Relaxed structures: I4/mmm HfH2(101) on P4/mmm MnAl(101)

5 cells of HfH2(101) on 2 of MnAl(101), with [10-1] along [010]; the film is strained by +4.2% and +1.1% in the plane and −2.2% along its normal. The learned potential PET-MAD placed the film on the substrate, for up to three pairs of terminations. DFT then relaxed up to 6 Å on each side of the interface, with the rest of the substrate held and the rest of the film rigid, and the same atoms of each slab alone.

The interface (24 Al, 40 H, 20 Hf and 24 Mn atoms), relaxed in r2SCAN+rVV10:
108
Lattice="-5.5807 0 0 -2.7903 -8.9842 0 0 0 35.84" pbc="T T F"
Mn -5.581 -8.666 6.827
Mn -2.79 -8.666 6.827
Al -6.976 -6.42 6.827
Al -4.186 -6.42 6.827
Mn -5.581 -4.174 6.827
Mn -2.79 -4.174 6.827
Al -4.186 -1.928 6.827
Al -1.395 -1.928 6.827
Mn -5.581 -6.933 9.013
Mn -2.79 -6.933 9.013
Al -6.976 -4.687 9.013
Al -4.186 -4.687 9.013
Mn -5.581 -2.441 9.013
Mn -2.79 -2.441 9.013
Al -4.186 -0.195 9.013
Al -1.395 -0.195 9.013
Al -6.976 -7.446 11.2
Al -4.186 -7.446 11.2
Mn -5.581 -5.2 11.2
Mn -2.79 -5.2 11.2
Al -4.186 -2.954 11.2
Al -1.395 -2.954 11.2
Mn -5.581 -0.708 11.2
Mn -2.79 -0.708 11.2
Mn -5.583 -7.991 13.417
Mn -2.784 -7.981 13.411
Al -6.979 -5.733 13.383
Al -4.18 -5.738 13.386
Mn -5.585 -3.493 13.381
Mn -2.786 -3.482 13.383
Al -4.187 -1.243 13.4
Al -1.392 -1.241 13.389
Mn -5.59 -6.241 15.543
Al -4.154 -4.001 15.541
Al -4.173 -8.521 15.623
Mn -2.776 -6.264 15.575
Al -1.413 -3.999 15.585
Mn -5.597 -1.778 15.566
Mn -2.772 -1.737 15.553
Al -6.968 -8.513 15.669
Mn -5.5 -4.516 17.642
Al -4.218 -2.23 17.633
Al -4.24 -6.784 17.653
Al -1.393 -2.33 17.819
Mn -8.333 -8.946 17.906
Al -6.961 -6.699 17.866
Mn -2.806 -4.523 17.9
Mn -2.724 -0.107 17.894
H -2.66 -8.272 19.756
H -2.665 -4.567 19.785
H -2.657 -0.874 19.756
H -5.412 -6.374 19.977
H -5.42 -2.767 19.965
Hf -3.481 -6.376 20.325
Hf -6.326 -4.583 20.286
Hf -3.498 -2.77 20.312
Hf -6.337 -8.112 20.391
Hf -0.761 -1.027 20.4
H -4.364 -8.159 21.041
H -4.348 -4.574 21.02
H -1.587 -2.81 21.043
H -4.364 -0.984 21.039
H -7.159 -6.339 21.055
H -6.1 -8.161 22.436
H -3.328 -6.359 22.404
H -6.116 -4.572 22.384
H -3.328 -2.784 22.399
H -0.518 -0.983 22.44
Hf -4.173 -8.16 23.067
Hf -6.99 -6.364 23.076
Hf -4.202 -4.574 23.056
Hf -1.409 -2.782 23.071
Hf -4.171 -0.988 23.068
H -7.781 -8.173 23.685
H -5.006 -6.372 23.676
H -2.226 -4.575 23.67
H -5.004 -2.78 23.676
H -2.2 -0.981 23.686
H -3.865 -8.175 25.072
H -6.656 -6.379 25.072
H -3.865 -4.582 25.072
H -1.075 -2.785 25.072
H -3.865 -0.988 25.072
Hf -7.497 -8.178 25.688
Hf -4.707 -6.381 25.688
Hf -1.916 -4.584 25.688
Hf -4.707 -2.787 25.688
Hf -1.916 -0.99 25.688
H -5.537 -8.179 26.367
H -2.747 -6.382 26.367
H -5.537 -4.585 26.367
H -2.747 -2.788 26.367
H -5.537 -0.991 26.367
H -7.216 -8.181 27.753
H -4.426 -6.385 27.753
H -1.635 -4.588 27.753
H -4.426 -2.791 27.753
H -1.635 -0.994 27.753
Hf -5.238 -8.181 28.348
Hf -2.447 -6.384 28.348
Hf -5.238 -4.587 28.348
Hf -2.447 -2.791 28.348
Hf -5.238 -0.994 28.348
H -3.344 -8.176 29.12
H -6.135 -6.379 29.12
H -3.344 -4.582 29.12
H -6.135 -2.785 29.12
H -3.344 -0.989 29.12

The strained slab of I4/mmm HfH2(101) alone (40 H and 20 Hf atoms), relaxed in r2SCAN+rVV10:
60
Lattice="-5.5807 0 0 -2.7903 -8.9842 0 0 0 23.04" pbc="T T F"
H -2.854 -8.11 6.777
H -5.644 -6.313 6.777
H -2.854 -4.516 6.777
H -5.644 -2.72 6.777
H -2.854 -0.923 6.777
Hf -6.549 -8.11 7.601
Hf -3.759 -6.313 7.601
Hf -6.549 -4.516 7.601
Hf -3.759 -2.719 7.601
Hf -0.969 -0.923 7.601
H -4.574 -8.111 8.144
H -7.364 -6.315 8.144
H -4.574 -4.518 8.144
H -1.784 -2.721 8.144
H -4.574 -0.924 8.144
H -6.263 -8.128 9.549
H -3.472 -6.331 9.549
H -6.263 -4.534 9.549
H -3.472 -2.737 9.549
H -0.682 -0.94 9.549
Hf -4.282 -8.135 10.214
Hf -7.072 -6.338 10.214
Hf -4.282 -4.542 10.214
Hf -1.491 -2.745 10.214
Hf -4.282 -0.948 10.214
H -7.909 -8.137 10.832
H -5.118 -6.34 10.832
H -2.328 -4.544 10.832
H -5.118 -2.747 10.832
H -2.328 -0.95 10.832
H -3.984 -8.151 12.213
H -6.774 -6.354 12.213
H -3.984 -4.557 12.213
H -1.193 -2.76 12.213
H -3.984 -0.964 12.213
Hf -7.615 -8.153 12.829
Hf -4.825 -6.356 12.829
Hf -2.035 -4.56 12.829
Hf -4.825 -2.763 12.829
Hf -2.035 -0.966 12.829
H -5.655 -8.154 13.509
H -2.865 -6.357 13.509
H -5.655 -4.561 13.509
H -2.865 -2.764 13.509
H -5.655 -0.967 13.509
H -7.334 -8.157 14.894
H -4.544 -6.36 14.894
H -1.754 -4.563 14.894
H -4.544 -2.766 14.894
H -1.754 -0.97 14.894
Hf -5.356 -8.157 15.49
Hf -2.566 -6.36 15.49
Hf -5.356 -4.563 15.49
Hf -2.566 -2.766 15.49
Hf -5.356 -0.969 15.49
H -3.463 -8.152 16.262
H -6.253 -6.355 16.262
H -3.463 -4.558 16.262
H -6.253 -2.761 16.262
H -3.463 -0.964 16.262
